Relaxed crystal structures

InGaN2 (P3m1), relaxed in r2SCAN:
{"group": "P3m1", "cell": {"a": 3.359, "c": 16.52}, "sites": [["Ga", "1b", "1/3", "2/3", 0], ["N", "1b", "1/3", "2/3", 0.1177], ["Ga", "1c", "2/3", "1/3", 0.1533], ["N", "1c", "2/3", "1/3", 0.271], ["Ga", "1b", "1/3", "2/3", 0.3065], ["N", "1b", "1/3", "2/3", 0.423], ["In", "1c", "2/3", "1/3", 0.4722], ["N", "1c", "2/3", "1/3", 0.6023], ["In", "1b", "1/3", "2/3", 0.6523], ["N", "1b", "1/3", "2/3", 0.7824], ["In", "1c", "2/3", "1/3", 0.8325], ["N", "1c", "2/3", "1/3", 0.9645]]}

MnGaN2 (P-4m2), relaxed in r2SCAN:
{"group": "P-4m2", "cell": {"a": 3.148, "c": 4.689}, "sites": [["Mn", "1a", 0, 0, 0], ["Ga", "1c", 0.5, 0.5, 0.5], ["N", "2g", 0, 0.5, 0.2561]]}

InGaN2 (P-4m2), relaxed in r2SCAN:
{"group": "P-4m2", "cell": {"a": 3.343, "c": 47.823}, "sites": [["N", "1a", 0, 0, 0], ["Ga", "2g", 0, 0.5, 0.0221], ["N", "2f", 0.5, 0.5, 0.0442], ["Ga", "2g", 0, 0.5, 0.9336], ["N", "2e", 0, 0, 0.0885], ["Ga", "2g", 0, 0.5, 0.1106], ["N", "2f", 0.5, 0.5, 0.1327], ["Ga", "2g", 0, 0.5, 0.8451], ["N", "2e", 0, 0, 0.177], ["Ga", "2g", 0, 0.5, 0.1991], ["N", "2f", 0.5, 0.5, 0.2211], ["In", "2g", 0, 0.5, 0.7508], ["N", "2e", 0, 0, 0.277], ["In", "2g", 0, 0.5, 0.3049], ["N", "2f", 0.5, 0.5, 0.3328], ["In", "2g", 0, 0.5, 0.6394], ["N", "2e", 0, 0, 0.3885], ["In", "2g", 0, 0.5, 0.4164], ["N", "2f", 0.5, 0.5, 0.4443], ["In", "2g", 0, 0.5, 0.5279], ["N", "1d", 0, 0, 0.5]]}

InGaN2 (P-4m2), relaxed in r2SCAN:
{"group": "P-4m2", "cell": {"a": 3.343, "c": 43.042}, "sites": [["Ga", "1a", 0, 0, 0], ["N", "2g", 0, 0.5, 0.0246], ["Ga", "2f", 0.5, 0.5, 0.0492], ["N", "2g", 0, 0.5, 0.9263], ["Ga", "2e", 0, 0, 0.0983], ["N", "2g", 0, 0.5, 0.1229], ["Ga", "2f", 0.5, 0.5, 0.1475], ["N", "2g", 0, 0.5, 0.828], ["Ga", "2e", 0, 0, 0.1967], ["N", "2g", 0, 0.5, 0.2211], ["In", "2f", 0.5, 0.5, 0.2523], ["N", "2g", 0, 0.5, 0.7168], ["In", "2e", 0, 0, 0.3142], ["N", "2g", 0, 0.5, 0.3451], ["In", "2f", 0.5, 0.5, 0.3761], ["N", "2g", 0, 0.5, 0.5929], ["In", "2e", 0, 0, 0.4381], ["N", "2g", 0, 0.5, 0.469], ["In", "1c", 0.5, 0.5, 0.5]]}

Ru2TaGa (Fm-3m), relaxed in r2SCAN:
{"group": "Fm-3m", "cell": {"a": 6.15}, "sites": [["Ga", "4a", 0, 0, 0], ["Ta", "4b", 0.5, 0.5, 0.5], ["Ru", "8c", 0.25, 0.25, 0.25]]}

Ru2TaGa (Fm-3m), relaxed in r2SCANh:
{"group": "Fm-3m", "cell": {"a": 6.135}, "sites": [["Ga", "4a", 0, 0, 0], ["Ta", "4b", 0.5, 0.5, 0.5], ["Ru", "8c", 0.25, 0.25, 0.25]]}

LaGaN2 (P4/nmm), relaxed in r2SCAN:
{"group": "P4/nmm", "origin": 2, "cell": {"a": 3.866, "c": 7.414}, "sites": [["La", "2c", 0.25, 0.25, 0.8238], ["Ga", "2c", 0.25, 0.25, 0.4077], ["N", "2c", 0.25, 0.25, 0.1421], ["N", "2b", 0.75, 0.25, 0.5]]}

AcGaN2 (P4/nmm), relaxed in r2SCAN:
{"group": "P4/nmm", "origin": 2, "cell": {"a": 3.938, "c": 7.621}, "sites": [["Ac", "2c", 0.25, 0.25, 0.8179], ["Ga", "2c", 0.25, 0.25, 0.4089], ["N", "2c", 0.25, 0.25, 0.1489], ["N", "2b", 0.75, 0.25, 0.5]]}

AcGaN2 (Pmmn), relaxed in r2SCAN:
{"group": "Pmmn", "origin": 2, "cell": {"a": 4.159, "b": 3.692, "c": 7.68}, "sites": [["Ac", "2a", 0.25, 0.25, 0.8205], ["Ga", "2a", 0.25, 0.25, 0.4093], ["N", "2a", 0.25, 0.25, 0.1506], ["N", "2b", 0.25, 0.75, 0.5345]]}
